Relaxed structures: In0.3125Ga0.6875As0.3125Sb0.6875/AlAs0.125Sb0.875 on GaSb(001)

Each layer is strained to the substrate's lattice, and an alloy is one quasirandom cell.

A superlattice of the two layers (Al24As10Ga17In7Sb38), relaxed in r2SCAN:
96
Lattice="8.6394 0 0 0 8.6394 0 0 0 36.5499" pbc="T T T"
Ga 4.277 4.211 0.523
Ga 0.05 4.32 0.612
Ga 4.364 0.069 0.734
In 8.573 8.633 0.834
Sb 6.456 4.372 2.019
Sb 2.189 4.277 2.154
As 6.346 8.572 2.234
Sb 2.267 0.044 2.385
Ga 6.401 6.504 3.611
In 6.46 2.128 3.694
Ga 2.207 6.399 3.725
Ga 2.181 2.251 3.858
Sb 8.603 6.385 5.131
Sb 4.333 6.38 5.273
Sb 0.039 2.267 5.38
Sb 4.286 2.282 5.42
Ga 8.557 4.417 6.921
In 0.041 8.558 6.858
In 4.272 8.607 6.94
Ga 4.416 4.379 6.991
Sb 2.155 4.366 8.45
As 6.498 4.452 8.361
Sb 6.507 8.528 8.554
Sb 2.122 8.623 8.684
In 6.556 2.317 9.92
Ga 6.48 6.337 10.003
Ga 2.073 2.236 10.058
Ga 2.169 6.422 10.115
As 8.621 6.341 11.36
As 4.346 6.423 11.43
Sb 4.273 2.181 11.542
As 0.049 2.289 11.469
Ga 0.017 4.36 12.841
In 8.57 8.593 12.804
Ga 4.315 4.446 12.928
Ga 4.395 8.479 12.892
As 6.409 8.504 14.337
Sb 2.143 4.371 14.424
Sb 6.508 4.417 14.381
Sb 2.229 8.59 14.42
In 6.456 2.023 15.853
Ga 2.185 2.16 15.881
Ga 6.495 6.588 15.908
Ga 2.133 6.484 15.994
Sb 0.094 2.105 17.478
Sb 4.228 2.128 17.519
Sb 4.323 6.517 17.461
Sb 8.627 6.535 17.526
Al 4.324 4.337 18.964
Al 8.638 4.293 18.976
Al 0.134 0.03 19.133
Al 4.194 8.628 19.084
Sb 6.461 0.034 20.516
Sb 2.175 4.317 20.517
Sb 6.466 4.284 20.521
As 2.188 0.016 20.575
Al 2.262 2.077 22.023
Al 6.478 6.485 22.005
Al 2.169 6.577 21.955
Al 6.363 2.151 22.116
Sb 0.015 2.148 23.505
As 4.293 2.145 23.521
Sb 0.015 6.493 23.516
Sb 4.31 6.488 23.525
Al 4.319 0.103 24.975
Al 4.307 4.212 24.96
Al 0.011 4.314 25.043
Al 8.638 0.007 25.06
Sb 2.178 0.014 26.56
Sb 6.46 0.017 26.564
Sb 2.18 4.304 26.56
Sb 6.46 4.303 26.568
Al 6.486 2.145 28.141
Al 2.158 2.159 28.113
Al 2.172 6.479 28.094
Al 6.469 6.495 28.12
Sb 0.02 2.147 29.678
Sb 4.306 2.135 29.66
Sb 0.02 6.494 29.682
Sb 4.303 6.504 29.665
Al 0.012 4.303 31.221
Al 4.31 4.317 31.153
Al 0.11 0.019 31.275
Al 4.224 0.003 31.252
As 2.186 0.033 32.7
Sb 6.47 0.015 32.709
Sb 2.2 4.295 32.745
Sb 6.442 4.292 32.718
Al 2.187 6.611 34.101
Al 2.278 2.037 34.228
Al 6.461 6.478 34.215
Al 6.353 2.144 34.297
Sb 0.041 6.46 35.647
As 4.307 2.083 35.732
Sb 0.008 2.175 35.658
Sb 4.285 6.525 35.725
